Relaxed structures from a DFT study of interstitial H in amorphous In-Ga-Zn oxide (In:Ga:Zn = 3:1:2)

They can include metastable forms and reference structures, such as a clean host or a free molecule. Learned potentials proposed many of the starting structures, and made any amorphous part.

A periodic cell (Ga12In36O96Zn24), relaxed in r2SCAN:
168
Lattice="12.9333 0 0 0 12.9333 0 0 0 12.9333" pbc="T T T"
O 4.07 11.503 0.001
O 4.846 8.472 0.051
Ga 0.793 4.433 0.231
O 7.248 6.73 0.261
O 7.133 10.583 0.343
O 8.057 4.112 0.384
O 7.571 0.79 0.637
Zn 3.374 2.545 0.716
In 6.161 4.8 0.892
O 4.315 5.534 0.945
O 10.632 12.62 0.896
Zn 11.259 6.611 1.029
O 10.588 3.094 1.182
In 8.976 11.353 1.176
O 0.175 0.546 1.283
O 12.477 5.217 1.289
O 12.183 8.425 1.281
Ga 12.848 11.643 1.265
O 1.993 6.778 1.386
Zn 8.5 7.725 1.4
In 1.328 8.731 1.386
Zn 5.914 9.304 1.402
O 1.91 3.636 1.494
O 9.73 9.369 1.559
O 1.703 10.996 1.872
In 3.629 11.843 2.003
O 3.129 0.997 2.146
O 5.618 12.634 2.134
In 10.871 1.307 2.237
O 9.66 6.364 2.194
In 9.07 4.233 2.286
Ga 7.237 0.999 2.502
In 3.055 5.452 2.618
O 7.144 8.444 2.682
O 8.767 2.135 2.829
Ga 11.196 9.214 2.807
O 4.754 10.129 2.811
O 12.245 10.749 2.782
O 6.974 4.928 2.923
O 8.062 12.141 2.929
In 1.24 1.286 3.007
In 12.562 4.329 3.154
O 12.464 2.315 3.374
O 6.04 2.022 3.493
O 1.641 8.746 3.493
Zn 4.136 1.974 3.569
O 4.27 6.863 3.704
O 10.602 4.443 3.824
In 6.399 6.822 3.844
In 6.186 11.402 3.801
O 4.011 3.981 3.871
O 10.676 0.236 3.991
O 11.726 7.757 3.978
O 1.241 5.396 4.057
Zn 8.36 9.001 4.136
In 1.033 10.739 4.141
In 3.691 8.808 4.234
O 10.057 9.918 4.235
In 10.212 6.383 4.358
O 0.683 12.767 4.582
O 2.43 1.935 4.689
Zn 9.23 2.202 4.702
In 6.236 3.72 4.721
In 9.176 11.948 4.793
O 8.357 7.169 4.87
O 3.075 10.724 4.879
In 0.682 7.475 4.952
O 7.52 10.447 5.162
O 8.062 0.682 5.343
In 2.359 3.97 5.314
O 5.51 8.39 5.428
O 5.347 12.449 5.411
O 8.236 3.769 5.62
In 11.83 0.614 5.708
O 6.168 5.642 5.654
O 0.192 9.711 5.806
Zn 11.213 9.966 5.76
Zn 1.885 0.583 5.993
O 10.667 2.282 6.013
O 2.548 7.63 5.97
Ga 4.079 11.428 6.245
In 4.426 6.669 6.272
O 0.564 3.821 6.428
O 10.609 11.843 6.427
O 5.623 2.698 6.534
O 10.324 5.927 6.518
In 8.081 5.747 6.616
In 6.545 0.843 6.693
O 3.542 4.831 6.753
In 6.766 9.303 6.849
O 12.832 6.888 6.893
O 2.853 12.373 7.187
O 0.302 0.845 7.332
In 9.268 2.827 7.384
In 12.059 4.908 7.361
O 3.052 2.235 7.472
O 4.934 10.364 7.54
Zn 10.942 7.5 7.616
O 10.926 9.382 7.62
O 7.652 7.57 7.704
Zn 0.21 9.929 7.733
Zn 1.129 2.579 7.751
Ga 4.465 3.507 7.751
Zn 1.659 7.208 7.764
O 8.083 1.333 8.149
O 7.805 10.685 8.136
O 4.469 7.561 8.219
In 9.917 11.098 8.288
O 5.379 0.172 8.38
Ga 3.62 0.705 8.35
O 8.44 4.507 8.366
O 11.038 3.399 8.645
O 5.394 4.833 8.712
O 1.636 8.923 8.743
In 3.651 9.381 8.946
O 2.364 5.934 9.07
Zn 0.513 12.807 9.074
O 12.756 11.065 9.216
Ga 4.195 6.093 9.305
O 10.005 6.888 9.256
In 6.128 11.354 9.268
Ga 8.252 7.412 9.433
Zn 10.006 4.868 9.529
O 12.391 5.705 9.485
O 0.993 3.305 9.579
O 2.313 0.553 9.653
Zn 7.002 4.353 9.689
O 10.021 12.511 9.737
O 4.246 2.703 9.763
Zn 12.134 2.49 9.958
In 8.396 0.886 10.107
Ga 1.078 5.13 10.073
O 5.17 9.8 10.347
Zn 2.467 2.438 10.433
O 7.472 6.082 10.521
O 2.669 10.805 10.546
O 7.78 8.709 10.64
Zn 11.377 6.896 10.706
In 0.814 9.839 10.735
O 12.549 0.772 10.776
O 7.147 2.627 10.777
O 12.148 8.613 10.938
O 7.292 12.145 10.855
O 4.493 6.612 11.013
Ga 5.343 2.322 11.198
O 5.025 0.524 11.393
O 10.131 4.65 11.411
Zn 8.017 10.401 11.391
In 3.101 12.654 11.436
O 9.822 1.697 11.607
In 6.211 7.673 11.584
In 10.996 12.507 11.632
O 1.672 5.304 11.805
Zn 3.813 9.793 11.969
O 12.637 3.191 12.124
O 9.757 10.803 12.068
O 2.372 1.579 12.207
Zn 8.719 5.81 12.159
Ga 10.767 3.228 12.331
O 2.071 8.761 12.318
O 10.253 7.203 12.38
Zn 0.463 1.395 12.49
O 12.57 11.03 12.462
Zn 8.111 2.345 12.609
In 3.178 6.808 12.612
In 11.037 9.23 12.567
O 5.111 3.02 12.905
In 6.085 12.402 12.86

A periodic cell (Ga12HIn36O96Zn24, charge +1), relaxed in r2SCAN:
169
Lattice="12.9333 0 0 0 12.9333 0 0 0 12.9333" pbc="T T T"
O 4.077 11.495 0.007
O 4.828 8.458 0.055
Ga 0.778 4.303 0.19
O 7.229 6.725 0.252
O 7.136 10.571 0.349
O 8.036 4.11 0.39
O 7.593 0.77 0.642
Zn 3.39 2.513 0.722
In 6.128 4.844 0.881
O 4.25 5.597 0.959
Zn 11.245 6.575 1.006
O 10.712 12.568 0.954
O 10.659 3.168 1.201
In 8.983 11.335 1.186
O 0.168 0.595 1.29
O 12.669 5.352 1.313
O 12.204 8.398 1.265
Ga 12.647 11.731 1.276
H 1 6.388 1.426
Zn 8.486 7.71 1.401
In 1.3 8.954 1.386
Zn 5.908 9.298 1.402
O 1.925 3.632 1.49
O 1.893 6.83 1.48
O 9.739 9.344 1.545
O 1.687 11.075 1.895
In 3.637 11.849 2.01
O 3.148 1.008 2.146
O 5.627 12.633 2.14
O 9.667 6.355 2.176
In 10.882 1.351 2.251
In 9.05 4.24 2.283
Ga 7.252 0.989 2.505
In 3.09 5.398 2.67
O 7.145 8.439 2.678
O 8.792 2.134 2.809
Ga 11.199 9.175 2.8
O 4.757 10.127 2.812
O 12.259 10.701 2.772
O 6.948 4.941 2.906
O 8.075 12.134 2.926
In 1.256 1.282 3.011
In 12.572 4.334 3.161
O 12.488 2.327 3.392
O 6.066 2.019 3.495
O 1.654 8.77 3.475
Zn 4.165 1.936 3.597
O 4.26 6.868 3.684
O 10.614 4.448 3.806
In 6.191 11.398 3.804
O 4.039 3.952 3.903
In 6.392 6.828 3.851
O 10.696 0.23 3.976
O 1.281 5.38 4.042
O 11.744 7.723 3.957
Zn 8.362 8.995 4.133
In 1.044 10.762 4.143
In 3.694 8.815 4.241
O 10.065 9.899 4.221
In 10.214 6.376 4.363
O 0.678 12.777 4.587
O 2.45 1.917 4.694
Zn 9.218 2.205 4.7
In 6.236 3.72 4.725
In 9.188 11.948 4.783
O 8.359 7.161 4.863
O 3.082 10.733 4.882
In 0.691 7.505 4.956
O 7.529 10.444 5.157
O 8.067 0.679 5.334
In 2.369 3.943 5.339
O 5.51 8.381 5.423
O 5.353 12.451 5.413
O 8.239 3.776 5.605
In 11.831 0.625 5.705
O 6.163 5.643 5.654
Zn 11.218 9.97 5.747
O 0.197 9.704 5.792
Zn 1.884 0.578 6.003
O 10.663 2.288 6.002
O 2.554 7.638 5.97
Ga 4.084 11.433 6.249
In 4.427 6.666 6.286
O 0.565 3.818 6.429
O 10.616 11.842 6.414
O 5.626 2.693 6.536
O 10.327 5.926 6.515
In 8.079 5.748 6.615
In 6.553 0.84 6.694
O 3.538 4.831 6.77
In 6.77 9.299 6.84
O 12.838 6.889 6.888
O 2.854 12.368 7.196
O 0.304 0.854 7.333
In 9.271 2.827 7.381
In 12.062 4.912 7.357
O 3.052 2.235 7.479
O 4.936 10.358 7.539
Zn 10.934 7.502 7.603
O 10.939 9.384 7.61
O 7.656 7.572 7.7
Zn 0.196 9.919 7.726
Zn 1.131 2.586 7.762
Ga 4.473 3.503 7.758
Zn 1.658 7.204 7.769
O 8.086 1.335 8.149
O 7.805 10.679 8.129
O 4.469 7.556 8.227
In 9.911 11.096 8.268
O 5.385 0.167 8.389
Ga 3.627 0.701 8.351
O 8.444 4.508 8.359
O 11.042 3.4 8.637
O 5.402 4.834 8.71
O 1.629 8.926 8.745
In 3.646 9.375 8.937
O 2.364 5.949 9.094
Zn 0.528 12.803 9.056
O 10.006 6.889 9.249
O 12.749 11.071 9.206
Ga 4.201 6.086 9.31
In 6.129 11.336 9.259
Ga 8.253 7.416 9.431
Zn 10.012 4.871 9.524
O 12.391 5.702 9.487
O 0.996 3.31 9.598
O 2.324 0.541 9.661
Zn 7.01 4.356 9.683
O 9.997 12.5 9.727
O 4.25 2.711 9.763
Zn 12.133 2.481 9.934
In 8.375 0.877 10.108
Ga 1.078 5.136 10.084
O 5.164 9.783 10.345
Zn 2.475 2.429 10.425
O 7.469 6.086 10.516
O 7.784 8.711 10.643
O 2.662 10.791 10.577
Zn 11.386 6.907 10.684
In 0.801 9.856 10.72
O 12.541 0.764 10.755
O 7.146 2.627 10.78
O 12.152 8.621 10.942
O 7.269 12.138 10.858
O 4.491 6.589 11.026
Ga 5.339 2.346 11.205
O 5.017 0.558 11.446
O 10.098 4.607 11.402
Zn 8.015 10.403 11.395
In 3.107 12.654 11.449
O 9.807 1.644 11.649
In 6.201 7.681 11.57
In 10.992 12.487 11.595
O 1.635 5.322 11.841
Zn 3.826 9.794 11.967
O 12.605 3.153 12.12
Zn 8.706 5.795 12.146
O 9.753 10.812 12.087
O 2.363 1.586 12.207
Ga 10.723 3.189 12.328
O 10.263 7.174 12.36
O 2.077 8.735 12.367
Zn 0.46 1.344 12.461
O 12.562 11.028 12.473
Zn 8.059 2.346 12.613
In 3.144 6.824 12.595
In 11.03 9.215 12.569
O 5.099 3.082 12.902
In 6.091 12.394 12.868

A periodic cell (Ga12HIn36O96Zn24, charge +1), relaxed in HSE06:
169
Lattice="12.9333 0 0 0 12.9333 0 0 0 12.9333" pbc="T T T"
O 4.864 8.468 0.043
O 4.092 11.498 0.021
Ga 0.78 4.313 0.181
O 7.241 6.7 0.25
O 8.027 4.1 0.406
O 7.15 10.589 0.363
O 7.562 0.794 0.65
Zn 3.376 2.501 0.71
In 6.129 4.832 0.89
O 4.273 5.625 0.962
Zn 11.254 6.587 1.013
O 10.697 12.571 0.966
O 10.626 3.14 1.189
In 8.992 11.318 1.197
O 0.176 0.572 1.294
O 12.668 5.345 1.308
O 12.217 8.411 1.276
Ga 12.6 11.735 1.28
H 1.012 6.382 1.433
Zn 8.492 7.69 1.409
In 1.31 8.954 1.403
Zn 5.909 9.306 1.417
O 1.947 3.662 1.458
O 1.898 6.823 1.487
O 9.753 9.342 1.552
O 1.717 11.057 1.935
In 3.646 11.849 2.009
O 3.136 1.002 2.165
O 9.673 6.338 2.174
O 5.625 12.635 2.157
In 10.87 1.354 2.263
In 9.055 4.23 2.282
Ga 7.247 0.999 2.507
In 3.104 5.407 2.663
O 7.149 8.417 2.676
O 8.791 2.137 2.825
Ga 11.207 9.18 2.81
O 4.771 10.14 2.837
O 12.273 10.699 2.776
O 6.948 4.941 2.907
O 8.077 12.135 2.918
In 1.245 1.25 3.027
In 12.581 4.336 3.148
O 12.498 2.336 3.336
O 6.062 2.032 3.495
O 1.663 8.764 3.485
Zn 4.151 1.956 3.596
O 4.269 6.878 3.68
O 10.63 4.459 3.79
In 6.195 11.418 3.817
O 4.03 3.964 3.896
In 6.394 6.821 3.851
O 10.701 0.234 3.983
O 1.277 5.373 4.029
O 11.742 7.723 3.965
Zn 8.361 8.989 4.132
In 1.065 10.764 4.139
In 3.703 8.817 4.246
O 10.065 9.903 4.221
In 10.223 6.37 4.357
O 0.676 12.771 4.604
O 2.421 1.941 4.693
Zn 9.197 2.182 4.72
In 6.245 3.723 4.723
In 9.189 11.946 4.765
O 8.372 7.145 4.851
O 3.082 10.711 4.915
In 0.691 7.519 4.958
O 7.526 10.438 5.147
O 8.053 0.649 5.335
In 2.353 3.961 5.322
O 5.514 8.368 5.425
O 5.361 12.449 5.421
O 8.238 3.776 5.614
O 6.171 5.641 5.65
In 11.819 0.609 5.724
Zn 11.221 9.985 5.748
O 0.199 9.719 5.781
Zn 1.884 0.596 6.016
O 10.646 2.255 6.015
O 2.555 7.62 5.955
In 4.429 6.665 6.27
Ga 4.088 11.445 6.258
O 0.572 3.862 6.448
O 10.595 11.846 6.409
O 5.631 2.691 6.524
O 10.334 5.933 6.511
In 8.087 5.754 6.602
In 6.559 0.847 6.697
O 3.55 4.833 6.732
In 6.766 9.299 6.828
O 12.836 6.915 6.886
O 2.885 12.408 7.198
O 0.296 0.869 7.335
In 9.28 2.846 7.387
In 12.07 4.945 7.364
O 3.048 2.249 7.479
O 4.939 10.349 7.524
Zn 10.916 7.519 7.602
O 10.921 9.401 7.606
Ga 4.466 3.507 7.721
O 7.654 7.574 7.69
Zn 0.222 9.923 7.717
Zn 1.13 2.606 7.757
Zn 1.669 7.21 7.76
O 8.1 1.354 8.149
O 7.793 10.669 8.117
O 4.458 7.537 8.212
In 9.878 11.096 8.244
O 8.441 4.522 8.347
O 5.401 0.157 8.373
Ga 3.652 0.738 8.375
O 11.046 3.424 8.624
O 1.661 8.934 8.741
O 5.352 4.793 8.752
In 3.666 9.365 8.92
O 2.356 5.932 9.077
Zn 0.54 12.806 9.057
O 12.784 11.066 9.199
In 6.133 11.339 9.248
Ga 4.183 6.086 9.31
O 9.992 6.908 9.255
Ga 8.233 7.419 9.426
Zn 10.009 4.886 9.52
O 12.39 5.712 9.485
O 0.996 3.312 9.607
O 2.337 0.521 9.664
O 4.251 2.613 9.746
Zn 7.006 4.348 9.668
O 9.979 12.464 9.727
Zn 12.131 2.49 9.932
In 8.373 0.862 10.096
Ga 1.073 5.14 10.08
O 5.129 9.837 10.316
Zn 2.467 2.405 10.423
O 7.465 6.081 10.509
O 7.73 8.71 10.631
O 2.637 10.795 10.627
Zn 11.385 6.938 10.673
In 0.806 9.863 10.712
O 12.515 0.762 10.758
O 7.14 2.61 10.77
O 7.272 12.132 10.842
O 4.469 6.626 11.014
O 12.181 8.629 10.971
Ga 5.338 2.323 11.203
O 10.088 4.586 11.396
Zn 8.011 10.394 11.408
O 5.025 0.543 11.476
In 3.124 12.645 11.454
O 9.798 1.633 11.633
In 6.207 7.639 11.591
In 10.979 12.473 11.585
O 1.626 5.338 11.833
Zn 3.833 9.796 11.973
O 12.599 3.151 12.13
Zn 8.713 5.782 12.145
O 9.756 10.798 12.099
O 2.356 1.556 12.204
Ga 10.717 3.175 12.325
O 10.277 7.183 12.361
O 2.098 8.724 12.404
Zn 0.452 1.337 12.466
O 12.537 11.035 12.484
Zn 8.053 2.347 12.598
In 3.147 6.828 12.602
In 11.047 9.217 12.581
O 5.081 3.101 12.876
In 6.099 12.392 12.887

A periodic cell (Ga12In36O96Zn24), relaxed in HSE06:
168
Lattice="12.9333 0 0 0 12.9333 0 0 0 12.9333" pbc="T T T"
O 4.876 8.48 0.044
O 4.086 11.508 0.017
Ga 0.794 4.435 0.221
O 7.258 6.719 0.256
O 8.049 4.113 0.393
O 7.149 10.602 0.356
O 7.509 0.842 0.638
Zn 3.359 2.528 0.699
In 6.164 4.793 0.893
O 4.344 5.566 0.945
O 10.543 12.68 0.856
Zn 11.262 6.616 1.037
O 10.557 3.082 1.173
In 8.988 11.335 1.184
O 0.172 0.508 1.292
O 12.474 5.209 1.277
O 12.198 8.426 1.297
Ga 0 11.607 1.273
O 2.01 6.761 1.391
Zn 8.511 7.712 1.403
In 1.337 8.698 1.405
Zn 5.917 9.311 1.417
O 1.931 3.659 1.464
O 9.75 9.372 1.574
O 1.744 10.979 1.893
In 3.65 11.85 2.005
O 3.112 0.987 2.169
In 10.856 1.303 2.232
O 9.663 6.35 2.196
O 5.62 12.637 2.152
In 9.072 4.227 2.286
Ga 7.228 1.016 2.499
In 3.078 5.453 2.608
O 7.152 8.425 2.679
O 8.761 2.141 2.841
Ga 11.213 9.222 2.819
O 4.768 10.146 2.836
O 12.279 10.743 2.784
O 6.972 4.929 2.922
O 8.064 12.145 2.918
In 1.224 1.256 3.025
In 12.561 4.33 3.133
O 12.468 2.323 3.307
O 6.03 2.039 3.494
O 1.651 8.744 3.503
Zn 4.117 1.996 3.576
O 4.283 6.877 3.695
O 10.615 4.456 3.812
In 6.404 6.817 3.842
In 6.196 11.424 3.813
O 3.991 3.995 3.866
O 10.682 0.243 3.991
O 1.223 5.394 4.047
O 11.728 7.757 3.987
Zn 8.367 8.997 4.131
In 3.702 8.812 4.241
O 10.066 9.925 4.237
In 1.052 10.734 4.16
In 10.223 6.38 4.354
O 0.684 12.759 4.6
O 2.394 1.96 4.687
Zn 9.215 2.177 4.716
In 6.252 3.722 4.719
In 9.18 11.949 4.771
O 8.371 7.156 4.859
In 0.686 7.47 4.949
O 3.075 10.705 4.913
O 7.523 10.441 5.15
O 8.05 0.655 5.342
In 2.335 3.989 5.299
O 5.515 8.379 5.431
O 5.359 12.443 5.42
O 8.238 3.77 5.627
O 6.177 5.64 5.648
In 11.818 0.597 5.724
O 0.192 9.726 5.81
Zn 11.214 9.98 5.772
Zn 1.886 0.602 6.011
O 10.652 2.25 6.024
O 2.55 7.612 5.953
In 4.431 6.67 6.257
Ga 4.084 11.444 6.259
O 10.588 11.85 6.423
O 5.628 2.694 6.518
O 0.567 3.862 6.451
O 10.331 5.938 6.516
In 8.092 5.756 6.602
In 6.553 0.849 6.696
O 3.551 4.836 6.711
In 6.764 9.308 6.836
O 12.832 6.912 6.89
O 2.89 12.421 7.193
O 0.291 0.853 7.334
In 9.277 2.845 7.387
In 12.065 4.941 7.372
O 3.041 2.251 7.465
O 4.937 10.355 7.53
Zn 10.928 7.518 7.619
O 10.898 9.401 7.623
Ga 4.452 3.511 7.705
O 7.649 7.575 7.693
Zn 0.243 9.93 7.734
Zn 1.12 2.594 7.75
Zn 1.671 7.211 7.755
O 8.101 1.35 8.146
O 7.792 10.681 8.124
O 4.456 7.54 8.205
In 9.882 11.105 8.269
O 5.397 0.162 8.365
Ga 3.649 0.755 8.384
O 8.434 4.521 8.351
O 11.037 3.421 8.634
O 1.673 8.923 8.744
O 5.333 4.783 8.758
In 3.675 9.37 8.936
O 2.353 5.912 9.054
Zn 0.519 12.803 9.08
O 12.797 11.05 9.222
Ga 4.174 6.091 9.305
O 9.99 6.906 9.263
In 6.134 11.36 9.262
Ga 8.231 7.416 9.428
Zn 10 4.881 9.525
O 12.387 5.714 9.479
O 0.984 3.301 9.592
O 2.319 0.527 9.657
O 4.235 2.583 9.737
Zn 6.993 4.347 9.671
O 10.005 12.478 9.747
Zn 12.12 2.49 9.962
In 8.398 0.878 10.095
Ga 1.068 5.129 10.068
O 5.146 9.848 10.324
Zn 2.449 2.407 10.435
O 7.464 6.078 10.511
O 7.729 8.709 10.626
O 2.654 10.798 10.592
Zn 11.369 6.917 10.702
In 0.828 9.833 10.739
O 12.518 0.762 10.784
O 7.132 2.613 10.759
O 7.301 12.141 10.841
O 4.471 6.651 11
O 12.187 8.604 10.978
Ga 5.338 2.294 11.189
O 5.033 0.501 11.412
O 10.138 4.657 11.409
Zn 8.022 10.393 11.401
In 3.118 12.64 11.435
O 9.805 1.722 11.571
In 6.214 7.641 11.6
In 10.978 12.495 11.642
O 1.658 5.317 11.796
Zn 3.82 9.795 11.981
O 12.627 3.181 12.136
O 9.771 10.773 12.075
O 2.359 1.539 12.207
Zn 8.723 5.808 12.155
Ga 10.758 3.232 12.331
O 10.258 7.22 12.391
O 2.085 8.748 12.355
Zn 0.447 1.378 12.498
O 12.563 11.026 12.489
Zn 8.105 2.356 12.585
In 3.179 6.807 12.614
In 11.064 9.23 12.585
O 5.079 3.047 12.865
In 6.095 12.402 12.873

A periodic cell (Ga12HIn36O96Zn24, charge -1), relaxed in r2SCAN:
169
Lattice="12.9333 0 0 0 12.9333 0 0 0 12.9333" pbc="T T T"
O 4.812 8.473 0.068
O 3.994 11.498 0.075
Ga 0.789 4.487 0.196
O 7.213 6.755 0.243
O 8.065 4.14 0.342
O 7.093 10.574 0.341
O 7.453 0.883 0.614
Zn 3.354 2.624 0.696
In 6.166 4.819 0.849
O 10.363 12.758 0.796
H 1.508 10.346 0.909
O 4.336 5.58 0.962
Zn 11.172 6.581 1.011
O 10.565 3.07 1.15
O 0.063 0.452 1.205
O 12.417 5.213 1.23
In 8.941 11.318 1.179
O 1.943 6.676 1.323
O 12.116 8.348 1.262
In 1.26 8.575 1.295
Ga 0.214 11.508 1.252
Zn 8.484 7.731 1.378
Zn 5.862 9.31 1.425
O 1.915 3.756 1.466
O 9.717 9.368 1.59
O 3.196 1.189 2.071
In 3.707 11.998 2.071
In 10.933 1.262 2.189
O 9.604 6.341 2.199
O 5.679 12.634 2.156
In 9.076 4.209 2.266
Ga 7.233 1.021 2.492
In 3.053 5.446 2.61
O 1.753 11.878 2.593
O 7.135 8.465 2.679
O 12.351 10.692 2.732
O 8.749 2.148 2.819
Ga 11.225 9.221 2.794
O 6.962 4.928 2.897
O 4.734 10.178 2.851
O 8.069 12.144 2.935
In 1.263 1.034 3.036
In 12.621 4.263 3.062
O 12.562 2.251 3.252
O 1.646 8.802 3.429
O 6.036 2.016 3.517
Zn 4.123 2.037 3.557
O 4.264 6.88 3.693
O 10.666 4.418 3.773
In 6.402 6.827 3.825
In 6.218 11.385 3.833
O 4.005 4.006 3.887
O 10.655 0.319 4.024
O 1.231 5.388 4.031
O 11.716 7.754 3.966
Zn 8.401 8.996 4.114
In 3.675 8.827 4.23
O 10.09 9.949 4.22
In 10.232 6.341 4.335
In 1.037 10.777 4.278
O 2.422 1.875 4.681
Zn 9.292 2.164 4.666
In 6.269 3.719 4.701
O 8.377 7.163 4.842
In 9.195 11.958 4.783
In 0.68 7.476 4.901
O 0.568 12.763 4.864
O 3.043 10.625 5.082
O 7.561 10.427 5.172
In 2.328 3.93 5.278
O 8.077 0.687 5.355
O 5.514 8.391 5.421
O 5.362 12.402 5.446
O 8.262 3.787 5.583
O 6.169 5.641 5.637
In 11.794 0.619 5.824
O 0.16 9.646 5.828
Zn 11.183 9.944 5.784
O 2.525 7.603 5.936
O 10.685 2.333 6.022
Zn 1.881 0.616 6.105
In 4.411 6.667 6.226
Ga 4.08 11.438 6.334
O 0.558 3.797 6.413
O 5.649 2.696 6.516
O 10.315 5.915 6.503
O 10.582 11.831 6.457
In 8.086 5.759 6.59
In 6.547 0.826 6.694
O 3.527 4.829 6.701
In 6.765 9.301 6.847
O 12.821 6.861 6.854
In 12.035 4.875 7.321
O 2.899 12.427 7.279
O 3.038 2.237 7.441
In 9.23 2.835 7.352
O 0.246 0.89 7.48
Zn 10.975 7.471 7.633
O 10.892 9.357 7.632
O 4.951 10.349 7.602
Ga 4.447 3.506 7.674
Zn 1.643 7.193 7.722
O 7.635 7.56 7.69
Zn 0.21 9.917 7.733
Zn 1.13 2.599 7.775
O 8.099 1.317 8.137
O 4.462 7.542 8.193
O 7.796 10.674 8.154
O 8.404 4.508 8.347
In 9.903 11.077 8.319
O 5.41 0.17 8.398
Ga 3.662 0.788 8.46
O 11.004 3.396 8.631
O 5.333 4.764 8.735
O 1.641 8.903 8.726
O 2.349 5.918 9.028
In 3.65 9.348 8.981
Zn 0.506 12.776 9.136
O 9.981 6.877 9.246
O 12.745 11.023 9.221
Ga 4.176 6.08 9.277
In 6.114 11.338 9.288
O 12.369 5.721 9.435
Ga 8.232 7.402 9.42
Zn 9.973 4.852 9.51
O 0.961 3.306 9.586
O 2.289 0.545 9.697
O 4.208 2.541 9.709
Zn 6.974 4.343 9.681
O 10.011 12.489 9.773
Zn 12.092 2.431 9.903
Ga 1.045 5.136 10.029
In 8.398 0.886 10.099
O 5.144 9.788 10.394
Zn 2.415 2.437 10.466
O 7.453 6.073 10.504
O 7.746 8.715 10.602
O 2.626 10.796 10.602
O 7.116 2.611 10.742
Zn 11.313 6.834 10.737
In 0.797 9.759 10.715
O 12.515 0.764 10.786
O 7.279 12.149 10.866
O 4.526 6.577 10.982
O 12.127 8.54 10.954
Ga 5.323 2.285 11.172
O 4.981 0.493 11.417
O 10.199 4.745 11.402
Zn 7.999 10.394 11.384
O 9.808 1.801 11.523
In 3.045 12.651 11.487
In 6.178 7.714 11.575
O 1.691 5.275 11.741
In 10.986 12.487 11.681
Zn 3.731 9.77 12.014
O 12.644 3.212 12.117
Zn 8.684 5.822 12.134
O 2.078 8.559 12.135
O 9.726 10.762 12.068
O 2.332 1.595 12.227
Ga 10.783 3.277 12.309
O 10.149 7.244 12.397
O 12.503 11.025 12.448
Zn 0.416 1.409 12.505
Zn 8.136 2.361 12.577
In 3.181 6.738 12.556
In 11.025 9.229 12.563
O 5.057 3.115 12.8
In 6.067 12.395 12.859
